Relaxed structures from a DFT study of these cases:
- an O vacancy with added NH near the interface of amorphous Al2O3 on bixbyite In2O3(001)
- an O vacancy near the interface of amorphous Al2O3 on bixbyite In2O3(001)

They can include metastable forms and reference structures, such as a clean host or a free molecule. Learned potentials proposed many of the starting structures, and made any amorphous part.

A periodic cell (Al44HIn48NO137, charge +3, net moment 1 μB), relaxed in r2SCAN:
231
Lattice="10.1571 0 0 0 10.1571 0 0 0 26.5713" pbc="T T T"
O 6.696 4.121 0.057
O 2.117 4.539 0.167
O 3.895 9.345 0.319
In 0.178 4.947 0.998
In 2.629 7.721 0.969
In 0.208 9.794 1.068
In 7.95 2.711 1.164
In 2.747 2.763 1.18
In 5.298 5.399 1.167
In 7.617 7.712 1.176
In 5.258 0.496 1.288
O 9.317 1.224 2.082
O 1.206 6.406 2.117
O 6.325 9.073 2.141
O 4.254 3.973 2.195
O 3.993 6.745 2.307
O 1.715 9.13 2.411
O 3.664 1.298 2.546
O 8.812 4.149 2.48
O 6.755 6.285 2.497
O 9.081 8.638 2.471
O 6.523 1.717 2.586
O 1.403 3.614 2.597
In 7.837 0.108 3.331
In 2.679 5.209 3.293
In 0.486 7.731 3.648
In 4.94 2.646 3.749
In 10.012 2.681 3.668
In 5.51 7.716 3.653
In 2.664 0.129 3.986
In 7.798 5.206 4.034
O 4.009 8.7 4.743
O 1.36 1.696 4.814
O 6.458 3.651 4.824
O 9.108 6.793 4.794
O 8.755 1.266 4.862
O 3.672 4.119 4.88
O 1.739 6.329 4.859
O 6.79 9.179 4.852
O 6.328 6.421 5.224
O 1.251 9.094 5.205
O 4.115 1.317 5.274
O 9.218 4.016 5.258
In 0.15 0.482 6.2
In 2.701 2.693 6.197
In 7.789 2.685 6.225
In 5.229 4.883 6.212
In 0.162 5.573 6.204
In 2.676 7.758 6.191
In 7.758 7.771 6.188
In 5.236 9.949 6.198
O 6.34 1.348 7.22
O 1.287 4.041 7.189
O 4.111 6.424 7.187
O 9.18 9.116 7.175
O 8.734 6.363 7.548
O 3.646 9.186 7.531
O 1.717 1.272 7.557
O 6.8 4.12 7.563
O 1.343 6.807 7.639
O 6.418 8.731 7.634
O 9.108 1.713 7.656
O 4.028 3.654 7.66
In 7.749 0.154 8.398
In 2.696 5.239 8.401
In 0.52 2.7 8.712
In 4.865 7.768 8.724
In 9.947 7.784 8.728
In 5.575 2.719 8.759
In 2.665 0.15 9.056
In 7.761 5.274 9.068
O 9.158 3.709 9.806
O 4.014 1.736 9.911
O 6.409 6.841 9.894
O 1.321 8.756 9.869
O 8.715 9.228 9.946
O 6.775 1.28 10.022
O 1.734 4.134 9.975
O 3.642 6.357 9.97
O 1.259 1.372 10.344
O 6.391 4.074 10.323
O 9.182 6.455 10.341
O 4.073 9.126 10.289
In 5.14 0.495 11.242
In 7.887 2.72 11.156
In 0.184 4.913 11.248
In 2.68 2.705 11.301
In 5.25 5.608 11.293
In 2.665 7.809 11.261
In 7.732 7.808 11.274
In 0.138 9.989 11.27
O 4.128 4.044 12.213
O 1.236 6.441 12.338
O 6.306 9.267 12.251
O 9.196 1.374 12.362
O 8.836 4.123 12.592
O 9.113 8.745 12.642
O 1.684 9.196 12.647
O 6.753 6.437 12.723
O 4.028 6.922 12.682
O 3.679 1.29 12.805
O 6.596 2.104 12.801
O 1.431 3.661 12.791
In 7.786 0.107 13.436
In 2.739 5.328 13.399
H 7.018 2.704 13.464
In 0.419 7.735 13.811
In 10.043 2.74 13.898
In 4.743 2.757 13.897
In 5.461 7.889 13.887
In 7.955 5.317 14.073
In 2.511 0.085 14.264
O 4.028 4.485 14.851
O 8.886 6.979 14.89
O 6.969 8.989 14.876
N 6.886 3.668 15.041
O 4.147 9.158 14.987
O 1.061 1.438 15.096
O 8.691 1.083 15.209
O 5.791 1.375 15.196
O 2.114 6.332 15.237
O 9.352 4.138 15.372
O 1.072 8.933 15.436
O 5.755 6.293 15.544
Al 7.308 2.003 15.822
Al 8.01 8.12 15.939
Al 10.136 0.184 16.127
Al 4.749 0.257 16.078
O 3.342 1.301 16.252
Al 6.003 4.695 16.342
Al 3.104 5.003 16.327
O 1.641 3.931 16.385
Al 1.686 7.341 16.682
Al 1.885 2.152 16.776
Al 0.07 4.789 16.779
O 9.102 9.068 16.954
O 4.599 4.05 17.177
O 0.144 6.521 17.232
O 6.967 7.549 17.239
O 7.475 4.873 17.395
O 5.609 9.962 17.51
O 0.597 1.119 17.55
O 7.334 2.078 17.572
O 2.962 6.229 17.625
O 1.425 8.575 17.982
O 9.783 3.974 18.379
Al 7.482 6.314 18.39
Al 9.844 8.14 18.378
O 2.369 2.845 18.52
Al 8.014 3.478 18.466
Al 5.825 8.381 18.477
Al 4.103 3.212 18.632
Al 6.498 0.844 18.712
O 4.139 8.186 18.953
O 5.99 6.539 19.249
Al 0.705 0.741 19.304
Al 3.664 6.403 19.343
Al 2.546 8.775 19.313
O 4.963 1.806 19.369
O 8.769 6.978 19.426
Al 1.064 3.604 19.512
O 6.849 9.387 19.513
O 9.728 9.532 19.633
O 6.88 3.941 19.71
O 4.174 4.596 19.71
O 2.402 0.304 19.765
O 7.655 1.45 20.026
O 2.109 7.271 20.122
O 0.23 2.199 20.232
O 1.796 4.744 20.647
Al 5.865 5.311 20.601
Al 8.205 9.874 20.654
Al 3.902 1.009 20.779
Al 6.477 2.577 20.92
O 4.335 6.368 21.181
Al 8.454 6.821 21.25
O 3.057 2.436 21.52
Al 3.597 4.221 21.507
Al 1.491 6.324 21.475
O 5.527 1.209 21.718
Al 9.294 2.301 21.693
O 7.177 5.754 21.743
O 5.407 3.939 21.779
O 7.851 8.42 21.787
O 3.689 9.489 21.753
O 9.118 0.558 22.047
O 9.938 6.151 21.966
O 7.764 3.024 22.072
Al 3.958 7.742 22.198
O 0.197 3.396 22.635
O 2.32 7.306 22.748
Al 1.888 2.793 22.942
O 1.45 0.922 22.962
Al 6.825 4.225 23.092
O 2.809 4.456 23.087
Al 2.895 10.123 23.198
Al 10.116 0.043 23.413
Al 9.87 4.975 23.405
Al 6.965 8.337 23.35
Al 5.694 1.161 23.46
O 5.218 7.83 23.481
O 0.052 8.529 23.944
O 6.89 10.037 24
O 4.083 0.871 24.123
O 6.163 2.707 24.122
O 8.307 4.7 24.135
O 5.906 5.343 24.252
O 0.854 5.804 24.5
O 7.863 7.325 24.452
Al 1.707 7.596 24.495
O 2.516 9.229 24.617
O 1.741 2.981 24.71
O 9.477 1.032 24.801
Al 4.907 6.672 24.873
Al 2.468 4.771 24.957
O 3.178 6.66 25.259
Al 7.893 0.396 25.395
Al 7.418 5.689 25.376
Al 9.381 7.759 25.395
Al 0.496 2.16 25.609
O 4.289 4.375 25.603
Al 3.227 0.364 25.748
Al 5.532 3.002 25.733
O 6.019 6.803 26.307
O 0.871 7.994 26.285
O 8.563 9.168 26.321
O 6.862 1.366 26.416
O 4.263 1.871 26.47
O 8.789 6.322 26.54
O 1.603 1.051 26.554
O 9.661 3.21 26.558

A periodic cell (Al44HIn48NO137, charge +4), relaxed in r2SCAN:
231
Lattice="10.1571 0 0 0 10.1571 0 0 0 26.5713" pbc="T T T"
O 9.721 3.28 0.023
O 2.804 4.418 0.03
O 6.639 4.085 0.113
O 3.905 9.318 0.314
In 2.643 7.734 0.977
In 10.148 5.01 1.09
In 0.207 9.783 1.067
In 7.943 2.69 1.181
In 5.322 5.388 1.226
In 7.589 7.728 1.174
In 5.278 0.454 1.31
In 2.782 2.612 1.278
O 1.235 6.359 2.032
O 9.334 1.231 2.064
O 4.275 3.925 2.246
O 6.33 9.06 2.17
O 3.996 6.729 2.317
O 1.381 3.651 2.443
O 1.721 9.114 2.414
O 8.772 4.14 2.507
O 6.779 6.289 2.52
O 9.095 8.626 2.461
O 3.709 1.226 2.592
O 6.543 1.691 2.599
In 2.715 5.182 3.299
In 7.864 0.097 3.358
In 0.505 7.725 3.647
In 10.037 2.679 3.664
In 5.531 7.706 3.693
In 4.981 2.626 3.799
In 2.684 0.102 4.033
In 7.802 5.218 4.085
O 1.402 1.724 4.782
O 6.485 3.654 4.844
O 1.753 6.334 4.814
O 9.132 6.798 4.791
O 4.029 8.689 4.759
O 8.797 1.272 4.854
O 3.686 4.112 4.899
O 6.815 9.17 4.86
O 9.261 4.019 5.239
O 1.268 9.094 5.211
O 4.131 1.311 5.297
O 6.351 6.42 5.251
In 0.191 0.5 6.217
In 2.726 2.699 6.232
In 7.829 2.696 6.241
In 0.191 5.575 6.216
In 2.702 7.756 6.21
In 7.791 7.775 6.216
In 5.267 9.953 6.222
In 5.251 4.885 6.25
O 6.375 1.365 7.198
O 1.311 4.049 7.202
O 4.131 6.434 7.191
O 9.219 9.125 7.176
O 8.773 6.363 7.546
O 3.673 9.199 7.54
O 1.752 1.281 7.563
O 9.159 1.73 7.641
O 6.841 4.128 7.567
O 1.372 6.811 7.626
O 6.453 8.751 7.628
O 4.061 3.662 7.676
In 7.793 0.171 8.393
In 2.724 5.25 8.427
In 4.899 7.798 8.736
In 9.995 7.793 8.745
In 0.541 2.715 8.75
In 5.611 2.724 8.783
In 2.732 0.187 9.089
In 7.802 5.272 9.088
O 6.453 6.854 9.841
O 4.061 1.759 9.949
O 9.164 3.693 9.855
O 1.371 8.784 9.864
O 8.757 9.242 9.935
O 6.845 1.294 9.952
O 1.758 4.149 9.986
O 3.672 6.398 9.965
O 1.307 1.394 10.346
O 6.403 4.092 10.325
O 9.229 6.466 10.328
O 4.145 9.171 10.319
In 5.237 0.54 11.312
In 2.712 2.725 11.341
In 7.846 2.752 11.253
In 0.204 4.921 11.276
In 5.278 5.653 11.274
In 2.717 7.846 11.268
In 7.764 7.825 11.258
In 0.168 10.029 11.261
O 4.162 4.094 12.199
O 1.286 6.469 12.313
O 6.329 9.175 12.322
O 9.266 1.435 12.372
O 6.481 1.806 12.591
O 8.824 4.167 12.606
O 6.794 6.46 12.613
O 9.137 8.805 12.622
O 1.714 9.232 12.635
O 4.051 6.954 12.706
O 1.428 3.699 12.801
O 3.673 1.386 12.877
In 7.8 0.196 13.372
In 2.778 5.339 13.399
In 5.005 2.816 13.773
In 0.458 7.771 13.764
In 10.035 2.774 13.925
In 5.511 7.886 13.915
In 7.894 5.381 14.054
In 2.533 0.141 14.22
O 8.927 7.04 14.789
N 6.672 3.71 14.859
O 4.061 4.535 14.88
O 4.163 9.213 15.008
O 1.102 1.46 15.113
O 7.033 9.197 15.07
O 8.735 0.984 15.233
H 7.377 3.048 15.163
O 2.062 6.325 15.226
O 5.84 1.362 15.258
O 9.306 4.204 15.327
O 6.241 6.344 15.315
O 1.115 8.927 15.44
Al 7.987 7.99 15.931
Al 0.022 0.16 16.1
Al 4.658 0.33 16.121
Al 7.24 0.67 16.188
Al 5.859 4.787 16.155
Al 3.044 5.015 16.312
O 1.579 3.949 16.39
O 3.328 1.336 16.471
Al 1.632 7.37 16.655
Al 1.829 2.172 16.811
Al 0.006 4.809 16.753
O 9.04 9.102 16.917
O 4.554 4.144 17.181
O 0.062 6.549 17.191
O 7.357 4.826 17.307
O 7.067 7.6 17.375
O 5.844 10.016 17.376
O 0.561 1.107 17.552
O 7.407 1.857 17.594
O 2.941 6.284 17.59
O 1.331 8.569 17.992
Al 7.928 3.422 18.307
O 9.701 3.978 18.332
Al 7.421 6.217 18.383
Al 9.739 8.143 18.362
O 2.306 2.892 18.526
Al 5.869 8.375 18.484
Al 4.056 3.225 18.583
Al 6.463 0.882 18.836
O 4.142 8.287 18.829
O 5.883 6.501 19.191
Al 0.635 0.729 19.299
O 4.89 1.782 19.33
Al 3.735 6.446 19.279
Al 2.522 8.789 19.253
O 8.71 6.929 19.432
Al 0.975 3.621 19.49
O 6.732 9.418 19.602
O 9.634 9.529 19.63
O 6.858 3.897 19.657
O 4.129 4.593 19.705
O 2.338 0.299 19.764
O 2.171 7.287 20.098
O 7.615 1.439 20.154
O 0.164 2.201 20.213
O 1.727 4.748 20.636
Al 5.819 5.303 20.589
Al 8.16 9.87 20.702
Al 3.84 1.014 20.759
Al 6.446 2.619 20.96
O 4.351 6.413 21.151
Al 8.426 6.812 21.242
Al 3.538 4.204 21.444
Al 1.463 6.351 21.415
O 2.992 2.434 21.503
O 5.453 1.259 21.722
Al 9.209 2.303 21.658
O 7.149 5.741 21.71
O 3.656 9.509 21.75
O 5.359 3.957 21.772
O 7.826 8.412 21.8
O 9.921 6.176 21.972
O 9.103 0.562 22.075
O 7.706 3.043 22.136
Al 3.926 7.757 22.173
O 0.143 3.393 22.609
O 2.282 7.305 22.723
Al 1.828 2.793 22.916
O 1.438 0.945 23.014
O 2.792 4.456 23.039
Al 6.765 4.276 23.117
Al 2.885 10.138 23.2
Al 6.925 8.372 23.347
Al 10.101 0.071 23.432
Al 9.834 4.973 23.381
Al 5.652 1.206 23.457
O 5.182 7.871 23.477
O 0.044 8.553 23.956
O 6.864 10.08 23.992
O 4.058 0.884 24.14
O 8.287 4.734 24.143
O 6.062 2.754 24.16
O 5.893 5.381 24.27
O 0.828 5.788 24.516
O 7.84 7.385 24.463
Al 1.686 7.618 24.469
O 2.518 9.222 24.613
O 1.681 3.07 24.699
O 9.466 1.062 24.834
Al 2.423 4.834 24.782
Al 4.897 6.699 24.858
O 3.151 6.633 25.183
Al 7.376 5.761 25.322
Al 7.875 0.412 25.387
Al 9.363 7.799 25.398
Al 0.497 2.188 25.616
Al 3.239 0.339 25.743
Al 5.522 2.94 25.812
O 4.114 4.388 25.826
O 5.99 6.813 26.328
O 0.863 8.003 26.287
O 8.545 9.193 26.329
O 6.85 1.384 26.413
O 1.616 1.069 26.549
O 4.266 1.808 26.506
O 8.753 6.345 26.536

A periodic cell (Al44HIn48NO137, charge +4), relaxed in r2SCAN:
231
Lattice="10.1571 0 0 0 10.1571 0 0 0 26.5713" pbc="T T T"
O 6.732 4.178 0.028
O 8.826 6.361 0.022
O 2.228 4.528 0.097
O 3.95 9.368 0.279
In 0.288 4.95 0.988
In 2.656 7.764 0.985
In 0.254 9.847 1.069
In 2.796 2.79 1.17
In 8.021 2.752 1.175
In 5.365 5.446 1.24
In 7.699 7.773 1.236
In 5.271 0.525 1.3
O 9.358 1.272 2.067
O 1.264 6.442 2.1
O 6.357 9.112 2.132
O 4.3 4.002 2.18
O 4.04 6.789 2.315
O 1.758 9.171 2.4
O 3.691 1.332 2.534
O 8.859 4.198 2.468
O 6.811 6.339 2.502
O 9.137 8.71 2.487
O 6.553 1.76 2.554
O 1.439 3.659 2.567
In 7.864 0.165 3.344
In 2.715 5.246 3.309
In 10.05 2.734 3.68
In 0.522 7.763 3.655
In 5.538 7.771 3.679
In 4.967 2.678 3.758
In 2.684 0.172 3.997
In 7.834 5.242 4.048
O 4.021 8.742 4.742
O 1.384 1.737 4.809
O 6.483 3.692 4.807
O 9.126 6.839 4.782
O 6.806 9.226 4.843
O 8.781 1.32 4.853
O 3.695 4.145 4.87
O 1.755 6.364 4.851
O 9.24 4.055 5.25
O 6.346 6.457 5.217
O 1.265 9.137 5.194
O 4.129 1.357 5.266
In 0.162 0.518 6.209
In 2.709 2.726 6.214
In 7.799 2.728 6.23
In 5.242 4.923 6.219
In 0.171 5.613 6.211
In 2.682 7.797 6.195
In 7.771 7.812 6.196
In 5.242 9.991 6.209
O 6.343 1.394 7.217
O 1.281 4.068 7.185
O 4.104 6.456 7.172
O 9.187 9.155 7.173
O 8.737 6.389 7.53
O 3.638 9.231 7.526
O 1.714 1.307 7.563
O 9.11 1.75 7.646
O 6.8 4.149 7.55
O 1.345 6.846 7.63
O 6.417 8.783 7.618
O 4.031 3.69 7.654
In 7.744 0.207 8.402
In 2.683 5.265 8.4
In 0.501 2.729 8.733
In 4.848 7.81 8.707
In 9.946 7.812 8.73
In 5.561 2.742 8.767
In 2.642 0.171 9.072
In 7.751 5.3 9.06
O 9.114 3.71 9.838
O 6.384 6.86 9.804
O 3.99 1.754 9.911
O 1.304 8.78 9.883
O 8.709 9.276 9.929
O 6.747 1.315 10.044
O 1.718 4.149 9.963
O 3.611 6.392 9.959
O 6.354 4.106 10.303
O 9.158 6.485 10.312
O 4.057 9.142 10.292
O 1.223 1.384 10.357
In 7.808 2.766 11.219
In 0.146 4.929 11.235
In 5.189 5.625 11.242
In 7.678 7.879 11.192
In 5.111 0.513 11.265
In 2.659 2.711 11.303
In 2.649 7.832 11.279
In 0.109 10.005 11.296
O 4.101 4.055 12.242
O 1.223 6.437 12.298
O 6.285 9.31 12.272
O 9.092 1.371 12.387
O 6.692 6.527 12.517
O 8.823 4.178 12.64
O 9.088 8.716 12.627
O 1.35 3.641 12.74
O 3.98 6.907 12.712
O 1.645 9.189 12.674
O 3.642 1.269 12.802
O 6.507 2.333 12.91
In 2.7 5.293 13.349
In 7.761 0.025 13.487
H 7.056 2.778 13.602
In 0.387 7.693 13.797
In 10.006 2.703 13.866
In 7.748 5.444 13.911
In 4.617 2.711 13.988
In 5.44 7.759 13.983
In 2.508 0.044 14.289
O 3.537 4.188 14.935
O 8.912 6.867 14.906
O 6.969 8.873 14.917
O 4.157 9.123 15.013
O 1.02 1.413 15.072
O 8.684 0.93 15.232
N 7.538 3.629 15.212
O 6.065 5.988 15.173
O 1.932 6.36 15.183
O 5.802 1.402 15.253
O 9.038 3.803 15.519
O 1.039 8.891 15.462
Al 7.358 1.895 15.872
Al 8.008 8.002 15.999
Al 10.114 0.127 16.148
Al 4.752 0.235 16.099
O 3.308 1.278 16.17
Al 2.637 4.998 16.202
Al 6.368 4.726 16.347
O 1.22 3.918 16.377
Al 1.827 2.161 16.694
Al 1.522 7.352 16.653
Al 9.808 4.763 16.953
O 9.099 9.018 16.996
O 5.078 3.884 17.103
O 0.007 6.51 17.284
O 7.02 7.495 17.369
O 7.818 4.889 17.491
O 0.624 1.087 17.552
O 7.394 1.991 17.603
O 2.766 6.083 17.595
O 5.562 9.912 17.57
O 1.417 8.529 18.016
O 2.489 2.918 18.352
Al 9.835 8.13 18.443
Al 4.268 3.246 18.478
Al 7.611 6.306 18.522
O 9.782 3.87 18.556
Al 5.864 8.306 18.567
Al 6.502 0.826 18.703
Al 8.061 3.277 18.669
O 4.136 7.972 18.919
Al 0.767 0.691 19.291
Al 3.412 6.253 19.318
Al 2.6 8.719 19.301
O 5.029 1.841 19.379
Al 1.169 3.545 19.452
O 6.216 6.642 19.482
O 4.245 4.61 19.607
O 8.882 6.975 19.56
O 6.843 9.448 19.588
O 2.494 0.272 19.707
O 6.875 3.997 19.728
O 9.748 9.542 19.664
O 7.761 1.58 19.975
O 2.066 7.279 20.187
O 0.389 2.14 20.273
O 1.88 4.778 20.514
Al 5.857 5.334 20.622
Al 3.932 1.025 20.739
Al 8.242 9.848 20.676
Al 6.451 2.598 20.889
O 4.251 6.258 21.221
Al 8.441 6.776 21.323
Al 3.6 4.261 21.449
O 3.074 2.452 21.492
Al 1.502 6.259 21.549
Al 9.288 2.291 21.619
O 5.566 1.189 21.687
O 3.721 9.463 21.741
O 5.385 3.915 21.771
O 7.876 8.399 21.825
O 7.125 5.739 21.893
O 7.77 3.04 22.031
O 9.932 6.084 22.021
O 9.095 0.566 22.054
Al 3.937 7.703 22.173
O 0.147 3.376 22.64
O 2.308 7.322 22.789
O 1.465 0.911 22.926
Al 1.857 2.794 22.867
O 2.665 4.544 22.968
Al 6.812 4.177 23.056
Al 2.917 10.117 23.172
Al 10.126 0.057 23.4
Al 5.726 1.137 23.423
Al 9.805 4.939 23.446
Al 6.986 8.322 23.367
O 5.237 7.792 23.463
O 0.037 8.544 23.953
O 6.902 10.019 24.019
O 4.117 0.867 24.094
O 6.258 2.666 24.083
O 8.191 4.718 24.177
O 5.456 5.169 24.283
O 0.797 5.788 24.54
O 7.845 7.296 24.495
Al 1.692 7.637 24.514
O 1.783 2.987 24.645
O 2.532 9.251 24.613
O 9.512 1.048 24.799
Al 2.416 4.79 24.878
Al 4.857 6.793 24.907
O 4.543 4.353 25.164
O 3.154 6.658 25.28
Al 7.923 0.427 25.384
Al 9.383 7.786 25.412
Al 7.481 5.693 25.516
Al 0.544 2.184 25.581
Al 3.264 0.396 25.718
Al 5.694 2.907 25.727
O 6.022 6.756 26.268
O 0.883 8.032 26.286
O 8.568 9.201 26.328
O 6.902 1.452 26.38
O 4.316 1.927 26.44
O 1.654 1.089 26.535
O 9.704 3.258 26.512

A periodic cell (Al44HIn48NO137, charge +2), relaxed in r2SCAN:
231
Lattice="10.1571 0 0 0 10.1571 0 0 0 26.5713" pbc="T T T"
O 6.565 4.127 0.043
O 8.797 6.341 0.007
O 2.036 4.522 0.279
O 3.907 9.484 0.34
In 2.69 7.801 0.963
In 7.92 2.731 1.107
In 0.127 4.984 1.094
In 0.227 9.851 1.058
In 5.32 0.591 1.247
In 7.63 7.782 1.168
In 2.736 2.776 1.257
In 5.368 5.466 1.275
O 9.343 1.276 2.07
O 1.23 6.46 2.134
O 6.333 9.125 2.138
O 4.243 4.042 2.214
O 4.025 6.817 2.341
O 1.74 9.198 2.403
O 3.702 1.348 2.55
O 8.769 4.162 2.471
O 6.815 6.362 2.528
O 9.102 8.694 2.472
O 6.54 1.78 2.604
O 1.394 3.664 2.667
In 7.852 0.157 3.323
In 2.692 5.27 3.318
In 10.003 2.699 3.681
In 0.508 7.79 3.652
In 5.543 7.789 3.679
In 4.958 2.698 3.767
In 2.693 0.175 3.994
In 7.822 5.251 4.062
O 1.382 1.733 4.821
O 6.477 3.706 4.826
O 9.135 6.836 4.794
O 4.029 8.752 4.76
O 8.774 1.299 4.86
O 3.691 4.165 4.895
O 1.758 6.385 4.874
O 6.819 9.223 4.851
O 6.348 6.466 5.235
O 1.279 9.137 5.206
O 4.13 1.363 5.276
O 9.241 4.058 5.252
In 0.187 0.523 6.215
In 2.718 2.734 6.217
In 7.81 2.726 6.228
In 5.251 4.928 6.235
In 0.188 5.613 6.217
In 2.7 7.805 6.215
In 7.786 7.808 6.202
In 5.26 9.995 6.205
O 6.367 1.393 7.181
O 1.302 4.077 7.2
O 4.128 6.467 7.192
O 9.218 9.146 7.172
O 8.763 6.39 7.544
O 3.675 9.234 7.546
O 1.753 1.309 7.575
O 9.15 1.753 7.632
O 6.827 4.153 7.558
O 1.371 6.844 7.647
O 6.445 8.779 7.618
O 4.053 3.69 7.668
In 7.789 0.192 8.383
In 2.716 5.271 8.422
In 0.537 2.729 8.745
In 4.897 7.82 8.733
In 9.981 7.814 8.748
In 5.6 2.736 8.767
In 2.721 0.203 9.095
In 7.797 5.281 9.078
O 9.152 3.697 9.836
O 6.445 6.861 9.831
O 6.832 1.305 9.932
O 4.054 1.767 9.943
O 1.364 8.796 9.878
O 8.749 9.252 9.935
O 1.755 4.154 9.985
O 3.667 6.409 9.961
O 6.393 4.097 10.31
O 9.22 6.471 10.322
O 4.134 9.18 10.322
O 1.292 1.399 10.355
In 7.831 2.747 11.243
In 5.241 0.547 11.304
In 2.709 2.721 11.344
In 0.187 4.916 11.268
In 5.267 5.647 11.265
In 7.758 7.824 11.257
In 2.709 7.851 11.275
In 0.162 10.025 11.277
O 4.161 4.08 12.199
O 1.275 6.463 12.296
O 6.319 9.163 12.305
O 9.251 1.419 12.375
O 6.482 1.79 12.585
O 8.809 4.158 12.575
O 6.782 6.447 12.596
O 9.131 8.796 12.625
O 4.043 6.942 12.693
O 1.7 9.214 12.669
O 1.419 3.687 12.795
O 3.659 1.367 12.869
In 7.778 0.177 13.38
In 2.772 5.329 13.377
In 5.003 2.774 13.794
In 0.436 7.739 13.774
In 10.025 2.752 13.907
In 5.513 7.864 13.913
In 7.851 5.344 14.044
In 2.557 0.117 14.246
O 8.891 7.01 14.769
N 6.607 3.731 14.86
O 4.024 4.52 14.88
O 4.148 9.128 15.009
O 1.065 1.395 15.097
O 7.035 9.146 15.055
O 8.714 0.94 15.249
O 5.786 1.282 15.223
H 7.311 3.07 15.166
O 1.996 6.282 15.199
O 9.267 4.168 15.263
O 6.204 6.365 15.325
O 1.105 8.864 15.493
Al 7.952 7.932 15.953
Al 10.147 0.102 16.102
Al 4.662 0.21 16.156
Al 7.195 0.666 16.169
Al 5.8 4.806 16.151
O 1.528 3.855 16.34
Al 2.964 4.935 16.258
O 3.311 1.239 16.397
Al 1.533 7.328 16.636
Al 10.115 4.756 16.669
Al 1.827 2.085 16.77
O 9.054 9.029 16.93
O 10.133 6.481 17.141
O 4.497 4.139 17.209
O 7.281 4.845 17.32
O 5.947 10.017 17.339
O 7.078 7.56 17.431
O 0.604 0.995 17.558
O 7.371 1.865 17.565
O 2.722 6.145 17.566
O 1.334 8.379 18.139
Al 7.849 3.416 18.249
O 9.616 3.855 18.188
Al 7.46 6.197 18.45
Al 9.716 8.093 18.398
O 2.305 2.816 18.474
O 4.173 8.519 18.549
Al 4.05 3.17 18.607
Al 5.863 8.267 18.581
Al 6.49 0.828 18.812
Al 0.686 0.615 19.309
O 4.914 1.749 19.341
Al 0.86 3.531 19.294
Al 2.824 5.82 19.272
Al 2.658 8.694 19.281
O 6.054 6.584 19.418
O 8.798 6.869 19.474
O 6.727 9.395 19.634
O 9.624 9.478 19.642
O 6.857 3.879 19.66
O 2.367 0.21 19.833
O 4.002 4.529 19.776
O 1.413 5.016 20.028
O 7.671 1.4 20.121
O 0.214 2.133 20.166
O 2.478 7.234 20.327
Al 5.911 5.362 20.691
Al 8.158 9.807 20.719
Al 3.91 0.968 20.795
Al 6.514 2.561 20.945
Al 8.546 6.774 21.288
Al 9.245 2.217 21.59
O 3.135 2.468 21.576
Al 3.811 4.238 21.6
O 4.488 6.106 21.592
O 5.533 1.21 21.732
Al 1.619 6.179 21.659
O 5.518 3.873 21.795
O 7.334 5.623 21.759
O 7.832 8.34 21.831
O 3.759 9.467 21.792
O 9.153 0.493 22.055
O 7.774 2.933 22.129
O 10.029 6.154 22.051
Al 3.985 7.671 22.211
O 0.117 3.364 22.52
O 2.376 4.69 22.518
Al 1.798 2.832 22.784
O 1.491 0.957 22.947
O 2.357 7.37 22.86
Al 6.96 4.201 23.108
Al 2.943 10.136 23.211
Al 0.011 0.065 23.427
Al 9.942 4.94 23.423
Al 6.93 8.305 23.407
Al 5.733 1.181 23.478
O 5.193 7.802 23.576
O 0.083 8.557 23.976
O 6.919 10.039 24.003
O 4.119 0.909 24.136
O 6.17 2.737 24.16
O 8.409 4.663 24.201
O 6.091 5.399 24.157
O 7.917 7.332 24.475
O 1.703 3.187 24.567
O 0.858 5.853 24.572
Al 1.733 7.715 24.555
O 2.479 9.357 24.673
O 9.525 1.072 24.803
Al 4.839 6.465 24.893
Al 2.339 4.903 25.169
O 4.145 4.59 25.256
Al 7.948 0.385 25.387
Al 7.463 5.732 25.363
O 3.123 6.801 25.44
Al 9.422 7.763 25.416
Al 0.521 2.276 25.56
Al 5.31 3.268 25.591
Al 3.252 0.481 25.75
O 6.008 6.755 26.299
O 0.874 8.069 26.333
O 8.607 9.164 26.313
O 4.262 2.033 26.442
O 1.637 1.201 26.523
O 6.966 1.244 26.505
O 9.651 3.275 26.54
